Relaxed structures from a DFT study of the aqueous cleavage of the Ge-Si bond of GeH2(SiH3)-SiH3 (a cluster model of SiGe) by OH⁻; 3 further explicit waters

They can include metastable forms and fragments. Learned potentials proposed many of the starting structures.

The reactants' complex (1 Ge, 15 H, 4 O and 2 Si atoms, charge -1, singlet), relaxed in B3LYP-D4 in a continuum of water:
22
pbc="F F F"
Si 0.555 1.88 -1.733
Ge -1.32 1.471 -0.308
Si -0.721 1.579 2.004
O -0.207 -1.725 -2.408
O 0.886 -2.254 -0.094
O -1.244 -2.09 1.413
O 2.78 -0.773 0.913
H 0.174 1.75 -3.164
H 1.047 3.265 -1.504
H 1.661 0.935 -1.441
H -2.396 2.547 -0.585
H -1.961 0.104 -0.634
H 0.468 0.736 2.285
H -0.389 2.984 2.359
H -1.84 1.128 2.872
H -0.995 -1.21 -2.184
H 1.169 -3.18 -0.091
H 0.223 -1.934 -1.509
H -1.845 -1.515 0.918
H -0.415 -2.156 0.827
H 2.039 -1.356 0.525
H 2.33 -0.188 1.539

The products' complex (1 Ge, 15 H, 4 O and 2 Si atoms, charge -1, singlet), relaxed in B3LYP-D4 in a continuum of water:
22
pbc="F F F"
Si 1.089 1.009 2.195
Ge 1.822 -0.141 0.215
Si -2.132 -1.683 1.351
O -0.786 -1.784 -1.995
O 1.781 1.189 -3.295
O 0.715 0.174 -1.14
O -1.047 2.045 -0.687
H 1.923 0.624 3.368
H -0.327 0.688 2.517
H 1.197 2.483 2.023
H 1.906 -1.67 0.48
H 3.253 0.339 -0.165
H -0.695 -2.037 1.381
H -2.9 -2.764 0.685
H -2.626 -1.524 2.742
H -1.675 -1.406 -2.049
H 1.381 0.808 -2.444
H -0.208 -1.029 -1.642
H 1.752 2.149 -3.172
H -0.367 1.311 -0.849
H -1.726 1.629 -0.137
H -2.33 -0.411 0.618

An intermediate (1 Ge, 15 H, 4 O and 2 Si atoms, charge -1, singlet), relaxed in B3LYP-D4 in a continuum of water:
22
pbc="F F F"
Si -2.352 -1.521 -1.453
Ge 0.012 -1.28 -1.179
Si -2.288 0.174 1.987
O 3.698 1.979 0.067
O 1.113 2.414 -0.984
O 2.69 -0.27 1.444
O 0.36 0.023 0.071
H -2.983 -0.198 -1.681
H -2.973 -2.183 -0.28
H -2.588 -2.371 -2.653
H 0.726 -0.762 -2.443
H 0.71 -2.563 -0.679
H -3.652 0.535 1.406
H -2.713 -1.11 2.694
H -2.347 1.094 3.205
H 2.849 2.217 -0.367
H 1.046 2.329 -1.947
H 3.464 1.173 0.577
H 1.821 -0.217 0.967
H 3.067 -1.123 1.179
H 0.781 1.549 -0.629
H -0.44 0.114 0.7
